Relaxed structures: amorphous Al65Si35 oxynitride with 48% N

A learned potential made each cell by melting and quenching, and DFT then relaxed it at 0 K.

A cell of the glass, with its volume free (Al28N28O30Si15), relaxed in r2SCAN+rVV10:
101
Lattice="10.512 0 0 0 10.512 0 0 0 10.512" pbc="T T T"
N 7.722 8.443 0.227
O 9.388 2.698 0.476
Al 0.155 5.71 0.506
Al 9.302 9.31 0.492
N 3.929 1.238 1.025
N 3.613 5.225 1.024
Si 1.38 8.408 1.113
O 2.816 9.295 1.087
N 7.108 1.355 1.199
Al 5.483 2.215 1.268
N 6.596 6.309 1.335
O 1.559 6.777 1.254
N 9.422 0.189 1.642
Si 8.7 1.77 1.62
Si 6.882 7.964 1.676
O 5.525 8.902 1.841
Al 5.21 5.299 1.902
N 9.704 5.452 1.994
Al 2.834 0.34 2.156
O 5.442 3.553 2.334
Al 2.787 5.977 2.499
N 0.621 8.796 2.612
Si 0.058 10.422 2.819
N 1.346 0.946 2.947
Si 9.885 4.117 3.025
N 7.999 8.045 3
N 8.912 2.654 3.084
O 0.982 3.871 3.326
Al 9.054 6.529 3.305
Al 5.408 9.662 3.41
O 3.86 10.489 3.533
N 4.329 5.564 3.626
O 2.427 7.212 3.793
O 6.925 10.404 3.872
Al 1.65 2.389 4.008
Al 4.738 3.786 3.984
Si 1.012 7.981 4.109
Si 8.137 9.358 4.062
O 9.648 10.133 4.308
N 8.978 4.822 4.399
O 3.397 2.728 4.532
Al 7.912 3.293 4.502
N 10.256 7.066 4.696
N 4.864 8.582 4.845
N 6.188 3.473 4.971
Al 3.321 9.685 5.029
Al 4.146 6.727 5.081
O 1.537 9.26 5.105
O 7.748 8.638 5.55
N 1.186 1.762 5.687
Si 9.731 5.704 5.658
Al 0.364 0.139 5.904
Si 6.031 8.403 6.1
Al 3.269 2.122 6.276
O 0.525 4.834 6.27
O 2.991 6.549 6.433
O 7.91 2.547 6.487
N 3.512 0.123 6.551
Si 6.277 3.135 6.597
O 9.199 0.396 6.741
N 5.459 6.918 6.664
Al 0.798 3.127 6.821
N 8.574 5.945 6.832
Al 8.241 9.465 7.113
N 5.043 2.082 7.242
O 2.492 3.604 7.156
Al 1.912 5.498 7.346
Al 6.835 5.907 7.378
N 6.39 9.478 7.396
Si 8.881 1.811 7.638
O 0.939 10.112 7.592
N 6.155 4.326 7.791
Si 2.569 10.099 7.842
Al 5.086 0.326 7.892
O 0.666 6.739 8.016
N 10.183 2.665 8.145
Al 3.924 7.187 8.056
O 9.336 8.5 8.074
Al 9.397 6.674 8.224
O 2.58 8.486 8.175
Al 0.686 8.48 8.506
Al 4.997 3.31 8.676
O 3.169 5.698 8.802
O 7.056 6.919 8.835
O 7.973 1.205 8.855
N 3.361 0.369 9.107
Al 6.428 8.645 9.239
O 4.7 8.155 9.466
O 3.473 3.227 9.644
N 5.856 10.417 9.673
Al 0.219 2.894 9.911
O 9.308 6.074 9.888
O 5.891 2.585 10.005
Si 6.849 1.188 10.051
N 1.138 4.49 10.132
Si 2.976 1.659 10.175
Si 2.784 4.768 10.162
N 0.376 8.722 10.32
O 1.412 1.688 10.374
Al 7.706 6.507 10.425
Al 4.282 9.724 10.457

A cell of the glass, with its volume free (Al28N28O30Si15), relaxed in r2SCAN+rVV10:
101
Lattice="10.2255 0 0 0 10.2255 0 0 0 10.2255" pbc="T T T"
O 9.742 3.349 0.104
Si 1.442 0.046 0.235
Al 7.831 3.494 0.245
N 3.151 0.425 0.264
N 10.085 0.877 0.255
Si 4.817 10.169 0.372
O 1.482 4.844 0.458
N 7.134 7.499 0.627
Al 5.393 6.906 0.681
O 3.505 3.414 0.824
Si 8.276 6.372 1.042
O 9.997 6.875 0.976
Si 5.015 3.944 1.244
Si 9.803 2.18 1.325
N 4.291 8.173 1.585
Si 2.558 7.982 1.652
N 1.351 9.239 1.694
N 8.179 2.463 1.927
O 4.861 5.539 1.859
N 5.721 0.116 1.958
Al 1.7 3.935 2.074
N 0.851 2.324 2.373
Al 7.484 0.789 2.491
O 5.476 3.025 2.47
N 8.33 5.887 2.616
N 2.079 6.748 2.661
Al 0.039 6.446 2.82
Si 5.261 8.915 2.841
O 8.954 10.053 2.762
Si 0.229 9.414 3.006
Al 5.109 1.506 3.226
O 0.481 4.784 3.157
Al 3.593 5.862 3.173
O 3.015 4.153 3.306
O 6.621 8.08 3.334
O 3.389 1.495 3.785
Al 7.563 3.085 3.768
Al 6.932 6.153 3.752
N 10.004 7.993 3.879
N 6.724 1.403 4.11
Al 0.376 1.918 4.118
O 0.986 0.175 4.165
N 4.34 9.255 4.221
O 6.638 4.499 4.369
Al 8.145 8.415 4.426
Si 3.039 3.001 4.505
N 4.611 6.316 4.626
Al 2.785 0.009 4.781
N 9.129 3 4.943
Al 0.295 4.375 4.86
N 1.49 2.934 5.195
O 7.624 6.848 5.23
Si 4.215 7.868 5.289
Al 0.874 7.647 5.366
N 4.33 3.198 5.498
Al 5.273 4.72 5.511
O 2.548 8.326 5.519
Al 6.856 0.715 5.821
N 0.671 5.898 5.78
N 8.029 9.583 5.78
N 2.563 0.819 6.551
Si 8.74 2.869 6.684
Al 6.673 6.923 6.724
N 5.204 8.017 6.68
O 0.391 8.692 6.739
Al 4.155 1.926 6.811
O 7.233 2.228 6.822
N 5.436 0.588 7.132
Al 1.401 2.231 7.1
O 5.921 5.296 7.09
Al 8.893 8.877 7.185
Si 1.314 5.615 7.292
O 8.693 4.34 7.385
O 2.793 6.198 7.523
Al 1.821 9.568 7.469
N 9.835 1.801 7.556
O 1.328 4.009 7.622
Si 4.955 9.308 7.761
N 7.953 7.386 7.954
O 3.345 8.89 8.099
N 4.535 2.983 8.264
Al 8.795 5.789 8.352
Al 6.161 1.89 8.468
N 0.365 6.105 8.645
Al 5.239 4.644 8.657
Al 3.428 7.239 8.72
O 8.463 9.801 8.707
Si 9.188 1.063 8.999
O 1.921 2.245 9.044
O 1.079 9.581 9.031
O 7.809 1.995 9.335
Al 0.95 3.672 9.347
O 4.688 6.246 9.4
Al 7.296 8.475 9.351
N 5.545 9.093 9.364
Al 3.595 2.142 9.743
O 5.349 1.392 9.999
O 8.355 5.282 10.019
N 6.116 4.102 10.221
Si 0.945 6.334 10.176
O 2.289 7.329 10.222

A cell of the glass, with its volume free (Al28N28O30Si15), relaxed in r2SCAN+rVV10:
101
Lattice="10.3396 0 0 0 10.3396 0 0 0 10.3396" pbc="T T T"
Si 5.188 0.107 0.068
N 1.313 1.119 0.066
Si 6.895 4.48 0.259
O 8.371 5.254 0.341
O 0.098 6.549 0.332
N 5.658 5.779 0.426
O 5.775 9.017 0.572
N 4.688 1.617 0.799
Al 1.211 9.731 0.789
Al 3.884 4.917 0.932
Si 8.598 9.291 0.895
Si 0.707 2.417 1.02
Si 8.228 1.94 1.188
O 2.508 6.078 1.271
Al 6.001 7.433 1.304
O 7.865 7.791 1.283
N 6.972 3.138 1.369
Al 9.133 6.519 1.426
O 10.081 9.014 1.422
N 7.899 0.288 1.677
Al 3.11 1.192 1.755
O 2.033 2.728 2.01
N 9.703 2.238 2.061
N 2.236 10.009 2.257
Al 5.401 2.516 2.37
N 4.272 4.089 2.52
Al 1.688 6.379 2.829
N 5.182 6.982 2.912
N 10.027 6.145 2.967
O 4.129 1.378 3.234
O 6.175 9.494 3.436
Al 7.854 9.919 3.41
Si 4.566 5.466 3.548
Al 2.588 3.637 3.618
Si 2.283 9.211 3.693
N 1.284 7.892 3.844
Al 9.873 2.494 3.851
O 6.339 2.372 3.994
Si 5.284 8.29 4.006
N 2.869 5.594 4.099
O 8.471 3.801 4.238
Si 10.013 7.448 4.182
N 8.67 8.388 4.166
O 3.815 8.943 4.22
N 0.802 3.724 4.325
Al 9.835 4.938 4.298
N 5.71 4.93 4.696
Al 3.599 0.961 4.839
Si 6.892 3.728 4.839
O 2.898 2.534 5.103
O 2.061 10.187 5.121
N 7.936 0.317 5.198
O 10.271 1.556 5.302
Al 6.49 1.396 5.533
N 5.985 7.878 5.524
N 10.23 6.205 5.62
Al 7.629 8.802 5.62
Al 1.935 6.175 5.727
O 4.931 0.677 6.001
Al 1.466 3.092 6.006
Al 6.107 6.103 5.975
Si 9.374 0.533 6.178
N 6.934 2.95 6.379
O 2.126 7.748 6.521
Si 1.595 9.29 6.545
O 2.27 4.685 6.64
N 7.663 5.474 6.555
N 10.227 9.461 6.727
Si 9.248 5.76 7.017
Al 5.917 8.139 7.391
N 7.519 8.998 7.463
O 8.926 1.271 7.602
Si 7.456 4.036 7.588
O 5.426 6.425 7.608
Al 4.509 0.414 7.732
N 1.193 2.601 7.813
N 2.459 10.024 7.802
N 9.193 4.255 8.033
O 4.587 8.969 8
Al 9.187 8.578 8.062
O 9.45 6.862 8.216
O 3.751 1.907 8.33
Al 2.249 4.15 8.355
Al 7.746 0.466 8.748
Al 2.095 1.271 8.709
Al 9.858 2.584 8.669
O 1.275 5.494 8.897
Si 3.138 8.786 8.943
N 5.961 0.787 8.985
N 6.49 3.895 9.002
Al 4.763 5.773 9.074
O 3.457 7.134 9.281
Al 4.993 2.64 9.414
N 3.73 4.256 9.529
Al 9.954 5.191 9.586
O 8.749 9.488 9.604
O 1.634 8.53 9.827
O 8.595 1.81 9.885
O 3.653 9.926 10.035
Al 1.772 6.737 10.059
O 0.234 3.544 10.243

A cell of the glass, with its volume free (Al28N28O30Si15), relaxed in r2SCAN+rVV10:
101
Lattice="10.4178 0 0 0 10.4178 0 0 0 10.4178" pbc="T T T"
N 2.087 1.928 0.126
O 4.405 8.189 0.059
Al 2.871 0.247 0.311
O 9.347 1.425 0.412
Al 5.372 6.817 0.631
O 1.449 7.138 0.77
O 9.441 6.106 0.918
O 4.514 0.419 0.976
O 9.398 8.959 1.033
Al 3.031 7.841 1.109
Al 7.758 1.996 1.251
O 1.365 4.643 1.297
N 7.054 10.399 1.423
Al 1.954 2.987 1.65
O 6.732 7.328 1.612
N 2.149 9.448 1.642
Al 0.505 8.381 1.702
Al 7.788 8.819 1.867
O 8.498 3.338 2.096
N 4.097 6.603 2.087
Al 0.201 5.698 2.23
O 3.494 3.294 2.534
Al 5.527 0.465 2.643
O 6.256 2.093 2.769
Al 4.108 4.873 2.921
O 1.035 2.407 3.001
N 0.189 7.314 3.12
O 5.842 4.659 3.331
Si 2.485 9.922 3.293
O 3.605 0.714 3.398
Al 6.714 6.86 3.401
Al 8.626 4.164 3.556
O 8.193 5.916 3.634
N 7.968 8.4 3.638
Si 3.893 7.123 3.819
Si 6.185 3.138 4.049
Si 9.217 7.354 4.042
O 3.237 8.608 3.964
N 10.383 4.675 4.065
O 1.15 10.259 4.056
Al 3.499 2.352 4.165
O 5.945 10.069 4.244
N 3.19 5.692 4.321
Si 0.82 3.175 4.412
N 5.389 7.304 4.655
N 7.675 3.325 4.938
Al 7.615 9.685 4.91
N 4.997 2.694 5.115
N 2.312 3.301 5.191
Al 0.321 0.47 5.442
O 10.315 2.303 5.441
N 8.976 0.202 5.508
Si 10.284 5.614 5.608
N 9.404 7.078 5.705
Al 5.169 9.091 5.661
Si 2.767 4.865 5.76
Al 8.556 1.83 6.148
O 4.224 0.038 6.339
Al 7.511 4.472 6.361
N 1.328 5.557 6.435
Al 5.182 6.498 6.355
N 6.95 8.932 6.547
O 9.292 4.668 6.6
N 1.491 0.305 6.874
Al 5.249 2.39 6.908
N 4.034 5.123 6.947
N 6.862 6.07 7.052
Al 8.118 7.493 7.091
O 4.452 7.966 7.057
N 6.812 1.282 7.251
Si 3.111 0.53 7.394
N 6.501 3.666 7.763
O 0.634 8.263 7.844
Si 6.866 10.073 7.81
Al 10.214 3.978 7.949
Al 1.239 6.668 7.892
N 3.705 2.034 7.995
N 9.058 2.484 8.162
Si 1.177 9.705 8.185
O 1.105 2.87 8.438
Si 7.36 2.357 8.568
Si 6.611 5.178 8.582
Si 3.839 5.487 8.611
Al 4.058 8.485 8.727
O 8.634 7.313 8.813
O 5.555 9.804 8.853
N 2.799 9.883 8.892
O 8.033 9.953 8.915
N 0.205 5.474 9.022
N 2.76 6.734 8.959
Si 2.627 2.717 9.103
O 0.197 0.001 9.295
Al 10.376 1.794 9.418
O 2.997 4.291 9.502
O 7.94 4.989 9.504
N 5.313 5.766 9.493
Si 9.158 6.076 9.746
N 6.746 2.034 10.081
Al 1.652 5.622 10.207
Al 9.066 10.187 10.248
Al 5.968 0.392 10.359

A cell of the glass, with its volume free (Al28N28O30Si15), relaxed in r2SCAN+rVV10:
101
Lattice="10.4035 0 0 0 10.4035 0 0 0 10.4035" pbc="T T T"
Al 9.819 0.197 0.293
Al 0.524 3.415 0.316
N 5.318 0.289 0.448
Al 5.205 6.348 0.46
Si 2.04 9.924 0.506
O 6.744 5.319 0.586
N 7.08 2.767 0.724
Al 0.314 7.254 0.988
O 8.344 0.133 1.072
N 2.539 3.718 1.073
N 8.872 7.153 1.088
N 0.558 9.232 1.088
Al 6.91 0.997 1.328
N 2.446 0.36 1.929
O 0.449 2.719 2.04
Al 7.28 4.071 1.968
N 1.134 5.892 2.049
N 4.165 6.168 1.976
Al 4.34 0.385 2.067
Si 2.648 5.125 2.092
Al 2.238 2.218 2.32
O 4.048 2.108 2.586
Si 8.24 7.634 2.551
N 4.76 9.214 2.852
Al 1.285 9.557 2.857
O 8.695 4.337 2.987
O 7.494 8.992 2.973
Al 3.837 7.736 3.057
N 6.258 1.016 3.187
N 5.967 3.972 3.189
O 7.167 6.418 3.161
O 2.127 8.023 3.172
Al 5.472 5.664 3.338
Al 10.115 3.42 3.44
Si 5.323 2.47 3.57
Si 6.165 9.701 3.635
O 2.84 4.652 3.687
Al 0.934 6.576 3.691
N 9.524 7.36 3.761
O 1.796 2.148 4.132
Al 8.551 5.698 4.214
N 0.343 9.879 4.412
O 0.083 4.9 4.547
O 4.808 6.868 4.457
O 9.609 2.206 4.673
Al 2.857 3.387 4.934
Si 10.128 8.432 5.009
Al 0.694 1.099 5.127
N 4.561 2.669 5.108
O 1.085 7.408 5.309
N 6.105 9.236 5.301
Si 5.126 7.895 5.778
O 7.249 3.096 5.862
N 8.229 5.718 5.98
O 3.617 8.427 5.964
Si 8.716 2.357 6.102
Si 0.248 4.649 6.202
Si 5.663 2.895 6.332
N 1.833 3.938 6.342
O 9.341 8.264 6.439
Al 6.606 0.017 6.525
N 8.377 0.781 6.585
Al 2.233 7.677 6.613
N 1.205 1.217 6.917
N 9.816 3.318 7.017
O 5.352 4.36 7.078
Si 9.099 6.724 7.083
N 5.713 6.953 7.122
O 5.712 1.491 7.2
N 0.195 5.962 7.244
Al 7.102 5.227 7.326
Si 1.102 2.819 7.456
Al 4.485 5.79 7.856
O 1.666 8.763 7.941
O 7.294 9.401 7.939
N 2.858 6.536 7.991
Si 8.39 0.202 8.164
Al 1.054 10.394 8.194
N 8.091 6.599 8.494
Al 6.685 7.819 8.472
O 4.849 9.934 8.502
Al 1.313 5.502 8.584
O 7.275 3.954 8.681
O 9.762 10.103 8.874
N 1.571 3.62 8.984
Al 5.528 1.088 9.062
O 7.521 1.268 9.076
Si 2.276 7.724 9.186
O 4.711 2.646 9.431
O 4.585 5.083 9.608
O 1.73 0.554 9.703
Al 8.403 2.855 9.77
Al 3.256 3.568 9.832
N 1.073 6.787 9.835
Al 6.029 3.818 9.955
N 5.717 7.824 10.012
Si 4.804 9.245 10.002
O 9.929 1.968 10.139
Al 8.425 5.945 10.224
O 9.402 4.411 10.31
N 3.143 8.734 10.303
